Relaxed structures from a DFT study of the Mo-terminated A15 Mo3Si(001) / 7 Cl atoms per nm² / Mo2Si-terminated A15 Mo3Si(001) junction

They can include metastable forms and reference structures, such as a clean host or a free molecule. Learned potentials proposed many of the starting structures, and made any amorphous part.

The stack (Cl5Mo81Si27), relaxed in r2SCAN under constraints:
113
Lattice="6.9069 0 0 -3.4535 10.3604 0 0 0 39" pbc="T T F"
Mo 1.727 1.727 6.5
Mo -1.727 5.18 6.5
Mo 1.727 8.634 6.5
Si 0 0 7.721
Mo 4.317 0.863 7.721
Mo -0.863 2.59 7.721
Si 3.453 3.453 7.721
Mo 0.863 4.317 7.721
Mo 2.59 6.044 7.721
Si 0 6.907 7.721
Mo -2.59 7.77 7.721
Mo -0.863 9.497 7.721
Mo 1.727 1.727 8.942
Mo -1.727 5.18 8.942
Mo 1.727 8.634 8.942
Si 3.453 0 10.163
Mo 6.044 0.863 10.163
Mo 4.317 2.59 10.163
Si 0 3.453 10.163
Mo 2.59 4.317 10.163
Mo 0.863 6.044 10.163
Si 3.453 6.907 10.163
Mo -0.863 7.77 10.163
Mo -2.59 9.497 10.163
Mo 1.727 1.726 11.429
Mo -1.72 5.182 11.411
Mo 1.73 8.643 11.484
Mo 4.308 0.867 12.606
Mo -0.861 2.586 12.612
Si 3.445 3.461 12.583
Mo 0.845 4.308 12.588
Mo 2.583 6.034 12.568
Si 0.005 6.922 12.577
Mo -2.587 7.76 12.565
Mo -0.879 9.509 12.588
Si 3.453 10.356 12.61
Mo 1.739 1.748 13.903
Mo 5.157 5.143 13.88
Mo 1.745 8.645 13.973
Mo 0.872 6.021 14.89
Si 3.452 6.9 14.928
Mo -0.911 7.77 14.86
Si 3.475 0.024 14.989
Mo 6.053 0.877 15.03
Mo 4.336 2.592 14.98
Mo 2.594 4.349 14.987
Mo -2.565 9.539 14.983
Si 0.017 3.433 15.075
Mo -1.71 5.221 16.419
Mo 1.716 1.752 16.477
Cl 0.058 6.808 17.071
Si 3.481 3.469 17.206
Mo 0.981 4.505 17.323
Mo 4.197 0.896 17.397
Cl 1.895 9.095 17.367
Mo -0.833 2.677 17.471
Cl -1.96 9.922 17.545
Cl 4.111 6.699 18.183
Mo 0.523 0.939 19.427
Mo 2.39 2.771 19.369
Mo 4.208 4.565 19.409
Si 4.918 1.889 19.61
Si 1.535 5.284 19.603
Cl -0.485 8.293 19.57
Mo 2.191 9.661 19.643
Mo -0.264 3.632 20.391
Mo 3.215 0.187 20.534
Mo 3.147 7.07 20.588
Si 1.484 1.926 21.736
Si 4.998 5.397 21.747
Mo -2.831 9.689 21.832
Mo 5.819 1.08 21.91
Mo 4.097 2.808 21.873
Mo 2.365 4.492 21.887
Mo 0.666 6.239 21.871
Mo -1.104 8.009 21.881
Si 1.532 8.816 21.91
Mo -0.227 3.658 22.938
Mo 3.224 0.237 22.976
Mo 3.262 7.096 22.981
Mo 0.662 1.089 24.249
Mo 2.364 2.799 24.249
Mo 4.101 4.541 24.242
Mo -1.095 6.249 24.246
Si 4.963 1.951 24.297
Si 1.491 5.394 24.275
Mo 0.645 7.985 24.274
Si -1.939 8.855 24.285
Mo 2.377 9.705 24.264
Mo 3.236 0.214 25.474
Mo -0.218 3.668 25.474
Mo 3.236 7.121 25.474
Mo 5.826 1.078 26.695
Si 1.509 1.941 26.695
Mo 4.099 2.804 26.695
Mo 2.372 4.531 26.695
Si 4.962 5.394 26.695
Mo 0.645 6.258 26.695
Mo -1.081 7.984 26.695
Si 1.509 8.848 26.695
Mo -2.808 9.711 26.695
Mo 3.236 0.214 27.916
Mo -0.218 3.668 27.916
Mo 3.236 7.121 27.916
Mo 0.645 1.078 29.137
Si 4.962 1.941 29.137
Mo 2.372 2.804 29.137
Mo 4.099 4.531 29.137
Si 1.509 5.394 29.137
Mo -1.081 6.258 29.137
Mo 0.645 7.984 29.137
Si -1.945 8.848 29.137
Mo 2.372 9.711 29.137

The stack (Cl5Mo81Si27), relaxed in r2SCAN under constraints:
113
Lattice="6.9069 0 0 -3.4535 10.3604 0 0 0 39" pbc="T T F"
Mo 1.727 1.727 6.5
Mo -1.727 5.18 6.5
Mo 1.727 8.634 6.5
Si 0 0 7.721
Mo 4.317 0.863 7.721
Mo -0.863 2.59 7.721
Si 3.453 3.453 7.721
Mo 0.863 4.317 7.721
Mo 2.59 6.044 7.721
Si 0 6.907 7.721
Mo -2.59 7.77 7.721
Mo -0.863 9.497 7.721
Mo 1.727 1.727 8.942
Mo -1.727 5.18 8.942
Mo 1.727 8.634 8.942
Si 3.453 0 10.163
Mo 6.044 0.863 10.163
Mo 4.317 2.59 10.163
Si 0 3.453 10.163
Mo 2.59 4.317 10.163
Mo 0.863 6.044 10.163
Si 3.453 6.907 10.163
Mo -0.863 7.77 10.163
Mo -2.59 9.497 10.163
Mo 1.732 1.726 11.435
Mo 1.72 8.629 11.397
Mo 5.176 5.169 11.483
Mo 4.31 0.864 12.621
Mo -0.857 2.58 12.601
Si 3.455 3.454 12.605
Mo 0.876 4.303 12.575
Mo 2.589 6.053 12.574
Si -0.01 6.89 12.581
Mo -2.59 7.777 12.581
Mo -0.852 9.5 12.599
Si -3.444 10.358 12.577
Mo 1.72 1.697 13.913
Mo 1.737 8.668 13.855
Mo 5.165 5.171 13.968
Mo 0.902 6.043 14.863
Mo -0.867 7.783 14.915
Mo 6.034 0.853 14.975
Mo 4.318 2.566 15.029
Si 0.005 3.407 14.97
Mo 2.565 4.27 14.969
Si 3.447 6.922 14.993
Mo -2.589 9.464 14.986
Si 3.426 0.003 15.102
Mo 1.698 8.589 16.303
Mo 1.722 1.719 16.536
Cl 4.987 4.495 17.124
Cl 0.019 6.972 17.1
Si 3.4 10.257 17.214
Mo 4.306 0.774 17.431
Cl 2.028 4.064 17.38
Mo -1.076 9.312 17.367
Mo -0.776 2.448 17.473
Cl 2.118 6.91 19.195
Mo 2.843 2.447 19.343
Cl -1.818 6.449 19.342
Mo 0.956 0.679 19.367
Mo 2.585 9.304 19.41
Mo 4.689 4.041 19.489
Si 0.065 10.083 19.55
Si 0.24 3.21 19.638
Mo 5.316 1.48 20.354
Mo -1.68 8.499 20.476
Mo 1.942 4.903 20.57
Mo 2.739 0.66 21.813
Si 3.629 3.211 21.798
Mo 4.499 5.87 21.764
Mo 2.701 7.515 21.759
Mo 0.991 9.273 21.839
Si -3.332 10.133 21.769
Mo 1.021 2.338 21.876
Mo -0.69 4.089 21.87
Si 0.162 6.672 21.885
Mo 5.334 1.486 22.923
Mo -1.582 8.435 22.933
Mo 1.92 4.936 22.956
Mo 1.019 0.628 24.224
Mo 2.748 2.368 24.239
Mo 4.461 4.089 24.218
Mo -0.71 5.817 24.241
Si 3.621 6.689 24.223
Mo 1.033 7.54 24.235
Mo 2.757 9.273 24.215
Si 0.147 3.222 24.271
Si 0.159 10.135 24.254
Mo 5.338 1.5 25.446
Mo 1.885 4.953 25.446
Mo -1.569 8.407 25.446
Mo 2.748 0.636 26.667
Mo 1.021 2.363 26.667
Si 3.611 3.227 26.667
Mo -0.705 4.09 26.667
Mo 4.475 5.817 26.667
Si 0.158 6.68 26.667
Mo 2.748 7.543 26.667
Mo 1.021 9.27 26.667
Si -3.295 10.133 26.667
Mo 5.338 1.5 27.888
Mo 1.885 4.953 27.888
Mo -1.569 8.407 27.888
Mo 1.021 0.636 29.109
Mo 2.748 2.363 29.109
Si 0.158 3.227 29.109
Mo 4.475 4.09 29.109
Mo -0.705 5.817 29.109
Si 3.611 6.68 29.109
Mo 1.021 7.543 29.109
Mo 2.748 9.27 29.109
Si 0.158 10.133 29.109

The stack (Cl5Mo81Si27), relaxed in r2SCAN under constraints:
113
Lattice="6.9069 0 0 -3.4535 10.3604 0 0 0 39" pbc="T T F"
Mo 1.727 1.727 6.5
Mo -1.727 5.18 6.5
Mo 1.727 8.634 6.5
Si 0 0 7.721
Mo 4.317 0.863 7.721
Mo -0.863 2.59 7.721
Si 3.453 3.453 7.721
Mo 0.863 4.317 7.721
Mo 2.59 6.044 7.721
Si 0 6.907 7.721
Mo -2.59 7.77 7.721
Mo -0.863 9.497 7.721
Mo 1.727 1.727 8.942
Mo -1.727 5.18 8.942
Mo 1.727 8.634 8.942
Si 3.453 0 10.163
Mo 6.044 0.863 10.163
Mo 4.317 2.59 10.163
Si 0 3.453 10.163
Mo 2.59 4.317 10.163
Mo 0.863 6.044 10.163
Si 3.453 6.907 10.163
Mo -0.863 7.77 10.163
Mo -2.59 9.497 10.163
Mo 1.721 1.731 11.431
Mo -1.72 5.183 11.428
Mo 1.731 8.629 11.485
Mo -0.877 9.501 12.537
Mo 4.321 0.88 12.554
Mo -0.848 2.599 12.595
Si 3.453 3.446 12.579
Mo 0.86 4.315 12.612
Mo 2.594 6.039 12.626
Si 0.013 6.905 12.613
Mo 4.317 7.754 12.574
Si 3.437 10.359 12.597
Mo 1.718 1.745 13.905
Mo 5.164 5.155 13.891
Mo 1.742 8.631 13.968
Si 3.473 0.011 14.839
Mo -0.89 7.802 14.871
Mo -2.512 9.504 14.885
Mo 6.058 0.831 15.019
Mo 4.331 2.54 14.959
Mo 2.596 4.306 14.982
Mo 0.893 5.996 15.03
Si -0.02 3.45 15.084
Si 3.452 6.919 15.059
Mo 1.603 1.825 16.498
Mo 5.203 5.105 16.455
Cl -0.177 6.955 17.086
Si 3.462 3.424 17.218
Cl 1.925 10.249 17.256
Mo 5.857 2.418 17.406
Mo 2.862 5.932 17.389
Mo 0.882 4.155 17.539
Cl -1.447 10.188 17.643
Cl 3.813 7.933 18.386
Mo 4.689 4.44 19.367
Mo 0.965 1.018 19.518
Mo 2.919 2.737 19.531
Si 1.94 5.242 19.634
Cl 0.068 8.365 19.553
Si 5.367 1.834 19.739
Mo 2.66 9.675 19.662
Mo 0.222 3.586 20.477
Mo 3.655 0.178 20.645
Mo 3.616 6.95 20.598
Si -1.46 5.352 21.733
Si 1.931 1.871 21.861
Mo 2.836 4.443 21.931
Mo 1.118 6.164 21.948
Mo -0.618 7.945 21.896
Si 2.009 8.749 21.94
Mo -2.36 9.61 21.899
Mo 6.278 1 21.995
Mo 4.568 2.756 21.986
Mo 3.682 0.159 23.049
Mo 0.226 3.613 23.017
Mo 3.724 7.026 23.036
Mo 1.118 1.022 24.322
Mo 2.822 2.741 24.326
Mo 4.564 4.489 24.309
Si 1.958 5.333 24.344
Mo -0.636 6.189 24.303
Mo 1.105 7.922 24.333
Si -1.482 8.78 24.342
Mo 2.83 9.637 24.328
Si 5.423 1.887 24.373
Mo 3.695 0.151 25.54
Mo 0.241 3.605 25.54
Mo 3.695 7.058 25.54
Mo 6.285 1.015 26.761
Si 1.968 1.878 26.761
Mo 4.558 2.741 26.761
Mo 2.831 4.468 26.761
Si -1.486 5.331 26.761
Mo 1.104 6.195 26.761
Mo -0.622 7.921 26.761
Si 1.968 8.785 26.761
Mo -2.349 9.648 26.761
Mo 3.695 0.151 27.982
Mo 0.241 3.605 27.982
Mo 3.695 7.058 27.982
Mo 1.104 1.015 29.203
Si 5.421 1.878 29.203
Mo 2.831 2.741 29.203
Mo 4.558 4.468 29.203
Si 1.968 5.331 29.203
Mo -0.622 6.195 29.203
Mo 1.104 7.921 29.203
Si -1.486 8.785 29.203
Mo 2.831 9.648 29.203

The stack (Cl5Mo81Si27), relaxed in r2SCAN under constraints:
113
Lattice="6.9069 0 0 -3.4535 10.3604 0 0 0 39" pbc="T T F"
Mo 1.727 1.727 6.5
Mo -1.727 5.18 6.5
Mo 1.727 8.634 6.5
Si 0 0 7.721
Mo 4.317 0.863 7.721
Mo -0.863 2.59 7.721
Si 3.453 3.453 7.721
Mo 0.863 4.317 7.721
Mo 2.59 6.044 7.721
Si 0 6.907 7.721
Mo -2.59 7.77 7.721
Mo -0.863 9.497 7.721
Mo 1.727 1.727 8.942
Mo -1.727 5.18 8.942
Mo 1.727 8.634 8.942
Si 3.453 0 10.163
Mo 6.044 0.863 10.163
Mo 4.317 2.59 10.163
Si 0 3.453 10.163
Mo 2.59 4.317 10.163
Mo 0.863 6.044 10.163
Si 3.453 6.907 10.163
Mo -0.863 7.77 10.163
Mo -2.59 9.497 10.163
Mo 5.177 5.182 11.428
Mo 1.724 8.629 11.429
Mo 1.729 1.726 11.487
Mo -0.861 2.6 12.527
Mo 4.311 0.856 12.556
Si 3.444 3.45 12.603
Mo 0.878 4.326 12.58
Mo 2.609 6.046 12.601
Si 0.001 6.895 12.603
Mo 4.311 7.766 12.621
Mo -0.867 9.492 12.615
Si -3.443 10.358 12.587
Mo -1.703 5.196 13.901
Mo 1.702 8.603 13.884
Mo 1.721 1.723 13.978
Mo 5.99 0.889 14.832
Mo 4.396 2.553 14.848
Si 0.031 3.454 14.915
Mo 2.595 4.351 14.985
Mo 0.885 5.999 15.012
Mo -0.881 7.759 15.006
Mo -2.593 9.465 15.001
Si 3.439 6.887 15.115
Si -0.037 10.342 15.061
Mo 5.139 5.082 16.461
Mo 1.665 8.624 16.471
Cl 3.584 3.281 17.008
Cl 6.578 0.154 17.055
Si -0.078 6.771 17.247
Mo -2.49 7.887 17.392
Mo -0.579 9.51 17.523
Mo 2.491 6.213 17.696
Cl -0.235 3.384 17.948
Cl 2.068 1.245 18.433
Mo 0.844 5.117 19.226
Mo 2.211 9.22 19.183
Mo -1.807 6.087 19.348
Cl 4.996 1.281 19.431
Mo 0.265 7.822 19.439
Si -2.223 8.78 19.648
Si 3.291 4.399 19.719
Mo -1.096 3.562 20.434
Mo 2.94 0.137 20.452
Mo 2.827 6.939 20.459
Si 1.088 8.712 21.749
Mo 5.352 0.908 21.837
Si 1.046 1.751 21.786
Mo 1.821 4.338 21.771
Si 4.487 5.284 21.833
Mo 0.164 6.088 21.787
Mo 3.657 9.568 21.842
Mo 3.596 2.685 21.871
Mo -1.491 7.83 21.856
Mo -0.696 3.499 22.91
Mo 2.787 0.058 22.956
Mo 2.746 6.953 22.95
Mo 0.171 0.913 24.224
Si 4.505 1.772 24.235
Mo 1.888 2.63 24.231
Mo 3.627 4.357 24.223
Si 1.037 5.224 24.227
Mo -1.551 6.081 24.229
Mo 0.177 7.831 24.222
Si -2.422 8.685 24.245
Mo 1.89 9.539 24.238
Mo 2.762 0.047 25.44
Mo -0.692 3.501 25.44
Mo 2.762 6.954 25.44
Mo 5.352 0.911 26.661
Si 1.035 1.774 26.661
Mo 3.625 2.637 26.661
Mo 1.898 4.364 26.661
Si 4.489 5.227 26.661
Mo 0.172 6.091 26.661
Mo -1.555 7.818 26.661
Si 1.035 8.681 26.661
Mo 3.625 9.544 26.661
Mo 2.762 0.047 27.882
Mo -0.692 3.501 27.882
Mo 2.762 6.954 27.882
Mo 0.172 0.911 29.103
Si 4.489 1.774 29.103
Mo 1.898 2.637 29.103
Mo 3.625 4.364 29.103
Si 1.035 5.227 29.103
Mo -1.555 6.091 29.103
Mo 0.172 7.818 29.103
Si -2.418 8.681 29.103
Mo 1.898 9.544 29.103

The stack (Cl5Mo81Si27), relaxed in r2SCAN under constraints:
113
Lattice="6.9069 0 0 -3.4535 10.3604 0 0 0 39" pbc="T T F"
Mo 1.727 1.727 6.5
Mo -1.727 5.18 6.5
Mo 1.727 8.634 6.5
Si 0 0 7.721
Mo 4.317 0.863 7.721
Mo -0.863 2.59 7.721
Si 3.453 3.453 7.721
Mo 0.863 4.317 7.721
Mo 2.59 6.044 7.721
Si 0 6.907 7.721
Mo -2.59 7.77 7.721
Mo -0.863 9.497 7.721
Mo 1.727 1.727 8.942
Mo -1.727 5.18 8.942
Mo 1.727 8.634 8.942
Si 3.453 0 10.163
Mo 6.044 0.863 10.163
Mo 4.317 2.59 10.163
Si 0 3.453 10.163
Mo 2.59 4.317 10.163
Mo 0.863 6.044 10.163
Si 3.453 6.907 10.163
Mo -0.863 7.77 10.163
Mo -2.59 9.497 10.163
Mo -1.717 5.172 11.406
Mo 1.723 1.726 11.457
Mo 1.732 8.647 11.49
Mo 4.321 0.874 12.555
Mo -0.842 2.581 12.617
Si 3.457 3.431 12.58
Mo 0.864 4.314 12.596
Mo 2.591 6.037 12.578
Si 0.01 6.921 12.575
Mo -2.587 7.768 12.567
Mo -0.871 9.5 12.574
Si -3.427 10.34 12.618
Mo 5.172 5.137 13.846
Mo 1.74 1.74 13.962
Mo 1.769 8.669 13.988
Si 3.489 0.012 14.884
Mo 6.054 0.902 14.935
Mo 0.89 6.066 14.924
Si 3.505 6.831 14.905
Mo -0.886 7.781 14.855
Mo 4.315 2.561 15.004
Mo 2.573 4.311 14.965
Si -0.009 3.534 15.071
Mo -2.595 9.529 15.134
Mo -1.721 5.194 16.43
Mo 1.418 1.962 16.644
Cl 2.63 8.598 16.986
Si 3.407 3.495 17.238
Cl -0.211 7.014 17.161
Mo 5.944 2.589 17.338
Mo 0.983 4.648 17.443
Mo 3.009 6.164 17.357
Cl -1.644 10.107 17.57
Cl 5.236 0.615 18.436
Mo 0.647 1.017 19.44
Mo 2.377 2.732 19.421
Mo 4.285 4.517 19.413
Si -0.1 3.646 19.517
Mo -0.899 6.261 19.503
Cl 0.346 8.813 19.507
Si 3.46 7.047 19.62
Mo 1.66 5.306 20.417
Mo 5.09 1.948 20.469
Mo -1.842 8.797 20.579
Si 6.758 0.092 21.733
Mo 2.495 0.993 21.757
Mo 0.759 2.7 21.825
Si 3.362 3.579 21.774
Si -0.066 6.956 21.843
Mo 0.717 9.62 21.821
Mo -0.949 4.438 21.86
Mo 4.227 6.158 21.885
Mo 2.495 7.886 21.878
Mo 5.073 1.842 22.938
Mo 1.638 5.277 22.935
Mo -1.833 8.769 22.952
Si 3.348 0.128 24.244
Mo 0.755 0.974 24.194
Mo 2.493 2.709 24.216
Mo 4.209 4.427 24.23
Mo -0.964 6.17 24.245
Mo 0.745 7.898 24.243
Mo 2.482 9.631 24.231
Si -0.1 3.567 24.264
Si 3.333 7.031 24.262
Mo 5.074 1.848 25.448
Mo 1.621 5.301 25.448
Mo -1.833 8.755 25.448
Si 6.801 0.121 26.669
Mo 2.484 0.985 26.669
Mo 0.757 2.711 26.669
Si 3.347 3.575 26.669
Mo -0.97 4.438 26.669
Mo 4.211 6.165 26.669
Si -0.106 7.028 26.669
Mo 2.484 7.891 26.669
Mo 0.757 9.618 26.669
Mo 5.074 1.848 27.89
Mo 1.621 5.301 27.89
Mo -1.833 8.755 27.89
Si 3.347 0.121 29.111
Mo 0.757 0.985 29.111
Mo 2.484 2.711 29.111
Si -0.106 3.575 29.111
Mo 4.211 4.438 29.111
Mo -0.97 6.165 29.111
Si 3.347 7.028 29.111
Mo 0.757 7.891 29.111
Mo 2.484 9.618 29.111

The stack (Cl5Mo81Si27), relaxed in r2SCAN under constraints:
113
Lattice="6.9069 0 0 -3.4535 10.3604 0 0 0 39" pbc="T T F"
Mo 1.727 1.727 6.5
Mo -1.727 5.18 6.5
Mo 1.727 8.634 6.5
Si 0 0 7.721
Mo 4.317 0.863 7.721
Mo -0.863 2.59 7.721
Si 3.453 3.453 7.721
Mo 0.863 4.317 7.721
Mo 2.59 6.044 7.721
Si 0 6.907 7.721
Mo -2.59 7.77 7.721
Mo -0.863 9.497 7.721
Mo 1.727 1.727 8.942
Mo -1.727 5.18 8.942
Mo 1.727 8.634 8.942
Si 3.453 0 10.163
Mo 6.044 0.863 10.163
Mo 4.317 2.59 10.163
Si 0 3.453 10.163
Mo 2.59 4.317 10.163
Mo 0.863 6.044 10.163
Si 3.453 6.907 10.163
Mo -0.863 7.77 10.163
Mo -2.59 9.497 10.163
Mo 1.718 1.734 11.439
Mo -1.721 5.177 11.424
Mo 1.729 8.634 11.482
Mo 4.306 0.873 12.548
Mo -0.86 2.592 12.616
Si 3.457 3.45 12.581
Mo 0.853 4.312 12.607
Mo 2.589 6.033 12.598
Si 0.009 6.915 12.611
Mo -2.577 7.759 12.573
Mo -0.875 9.498 12.564
Si 3.456 10.346 12.579
Mo 1.717 1.751 13.912
Mo 5.187 5.141 13.901
Mo 1.742 8.655 13.979
Si 3.462 0.033 14.876
Mo 6.044 0.87 14.919
Si 3.5 6.877 14.899
Mo 4.294 2.53 14.984
Mo 2.578 4.296 14.978
Mo 0.902 6.073 15.019
Mo -0.868 7.773 14.956
Mo -2.563 9.572 14.962
Si 0.006 3.518 15.083
Mo -1.663 5.031 16.484
Mo 1.396 1.823 16.564
Cl 1.291 7.969 16.786
Si 3.347 3.374 17.225
Mo 5.842 2.413 17.282
Mo 2.699 6.03 17.279
Cl -1.646 7.237 17.357
Mo 0.915 4.418 17.507
Cl -2.119 9.972 17.504
Cl 5.126 0.368 18.319
Mo 0.417 0.837 19.447
Mo 2.177 2.509 19.421
Mo 4.062 4.341 19.411
Si -0.341 3.451 19.531
Mo -1.089 6.051 19.485
Cl 0.063 8.676 19.49
Si 3.157 6.85 19.624
Mo 1.409 5.1 20.415
Mo 4.878 1.716 20.45
Mo -2.102 8.583 20.59
Si 3.067 10.242 21.733
Mo 2.264 0.786 21.755
Mo 0.535 2.497 21.823
Si 3.133 3.372 21.767
Si -0.306 6.755 21.842
Mo 0.484 9.41 21.815
Mo -1.184 4.227 21.87
Mo 3.993 5.949 21.876
Mo 2.249 7.675 21.899
Mo 4.843 1.634 22.925
Mo 1.401 5.07 22.938
Mo -2.069 8.561 22.955
Mo 0.521 0.766 24.192
Mo 2.262 2.501 24.211
Mo 3.975 4.219 24.23
Mo -1.199 5.963 24.243
Mo 0.507 7.693 24.248
Mo 2.247 9.425 24.236
Si -0.336 10.282 24.24
Si -0.334 3.358 24.264
Si 3.1 6.82 24.262
Mo 4.84 1.641 25.448
Mo 1.386 5.094 25.448
Mo -2.067 8.547 25.448
Mo 2.25 0.777 26.669
Mo 0.523 2.504 26.669
Si 3.113 3.367 26.669
Mo -1.204 4.231 26.669
Mo 3.976 5.957 26.669
Si -0.34 6.821 26.669
Mo 2.25 7.684 26.669
Mo 0.523 9.411 26.669
Si 3.113 10.274 26.669
Mo 4.84 1.641 27.89
Mo 1.386 5.094 27.89
Mo -2.067 8.547 27.89
Mo 0.523 0.777 29.111
Mo 2.25 2.504 29.111
Si -0.34 3.367 29.111
Mo 3.976 4.231 29.111
Mo -1.204 5.957 29.111
Si 3.113 6.821 29.111
Mo 0.523 7.684 29.111
Mo 2.25 9.411 29.111
Si -0.34 10.274 29.111

The stack (Cl5Mo81Si27), relaxed in r2SCAN under constraints:
113
Lattice="6.9069 0 0 -3.4535 10.3604 0 0 0 39" pbc="T T F"
Mo 1.727 1.727 6.5
Mo -1.727 5.18 6.5
Mo 1.727 8.634 6.5
Si 0 0 7.721
Mo 4.317 0.863 7.721
Mo -0.863 2.59 7.721
Si 3.453 3.453 7.721
Mo 0.863 4.317 7.721
Mo 2.59 6.044 7.721
Si 0 6.907 7.721
Mo -2.59 7.77 7.721
Mo -0.863 9.497 7.721
Mo 1.727 1.727 8.942
Mo -1.727 5.18 8.942
Mo 1.727 8.634 8.942
Si 3.453 0 10.163
Mo 6.044 0.863 10.163
Mo 4.317 2.59 10.163
Si 0 3.453 10.163
Mo 2.59 4.317 10.163
Mo 0.863 6.044 10.163
Si 3.453 6.907 10.163
Mo -0.863 7.77 10.163
Mo -2.59 9.497 10.163
Mo 1.734 1.728 11.43
Mo 1.72 8.635 11.399
Mo 5.176 5.17 11.478
Mo 2.582 6.045 12.54
Si 0.003 0 12.574
Mo 4.312 0.865 12.608
Mo -0.856 2.582 12.624
Si 3.464 3.441 12.616
Mo 0.863 4.298 12.57
Si -0.021 6.901 12.595
Mo 4.314 7.773 12.602
Mo -0.849 9.503 12.596
Mo 1.723 8.649 13.846
Mo 1.72 1.703 13.902
Mo 5.176 5.154 13.94
Mo 2.517 4.335 14.875
Mo 0.864 6.001 14.866
Si 3.392 6.889 14.935
Mo 6.061 0.87 14.98
Mo 4.338 2.56 15.033
Mo -0.88 7.781 15.025
Mo -2.583 9.486 14.962
Si -0.001 3.399 15.115
Si 0.003 10.332 15.067
Mo 1.732 8.658 16.354
Mo 1.798 1.642 16.525
Cl -0.858 6.092 16.834
Cl 3.235 3.634 17.117
Mo 4.252 7.766 17.215
Si 3.477 10.242 17.252
Mo 4.473 0.858 17.401
Mo -0.86 9.493 17.522
Mo -0.457 2.374 17.611
Cl 1.967 6.924 18.053
Cl -1.147 4.304 18.877
Mo 2.255 9.026 19.283
Mo 2.704 1.993 19.393
Mo 0.833 0.438 19.519
Si -1.793 8.186 19.579
Si 5.219 1.294 19.686
Cl 1.865 4.542 19.694
Mo -0.03 9.868 20.397
Mo 0.02 2.982 20.512
Mo 3.437 6.503 20.658
Si 1.653 8.155 21.714
Si 1.716 1.238 21.835
Mo 6.021 0.364 21.906
Mo 4.282 2.109 21.897
Mo 2.587 3.809 21.931
Si 5.122 4.708 21.864
Mo 0.799 5.559 21.926
Mo -0.906 7.26 21.885
Mo -2.633 9.023 21.862
Mo -0.063 2.945 23.006
Mo 3.408 6.463 23.008
Mo -0.044 9.864 22.963
Mo 0.819 0.379 24.28
Si 5.122 1.234 24.306
Mo 2.529 2.097 24.295
Mo 4.268 3.834 24.284
Si 1.671 4.689 24.281
Mo -0.917 5.555 24.285
Mo 0.832 7.283 24.266
Si -1.752 8.159 24.29
Mo 2.538 8.99 24.255
Mo -0.045 2.965 25.494
Mo 3.409 6.418 25.494
Mo -0.045 9.872 25.494
Mo 5.999 0.375 26.715
Si 1.682 1.238 26.715
Mo 4.272 2.101 26.715
Mo 2.545 3.828 26.715
Si 5.135 4.691 26.715
Mo 0.819 5.555 26.715
Mo -0.908 7.281 26.715
Si 1.682 8.145 26.715
Mo -2.635 9.008 26.715
Mo -0.045 2.965 27.936
Mo 3.409 6.418 27.936
Mo -0.045 9.872 27.936
Mo 0.819 0.375 29.157
Si 5.135 1.238 29.157
Mo 2.545 2.101 29.157
Mo 4.272 3.828 29.157
Si 1.682 4.691 29.157
Mo -0.908 5.555 29.157
Mo 0.819 7.281 29.157
Si -1.772 8.145 29.157
Mo 2.545 9.008 29.157
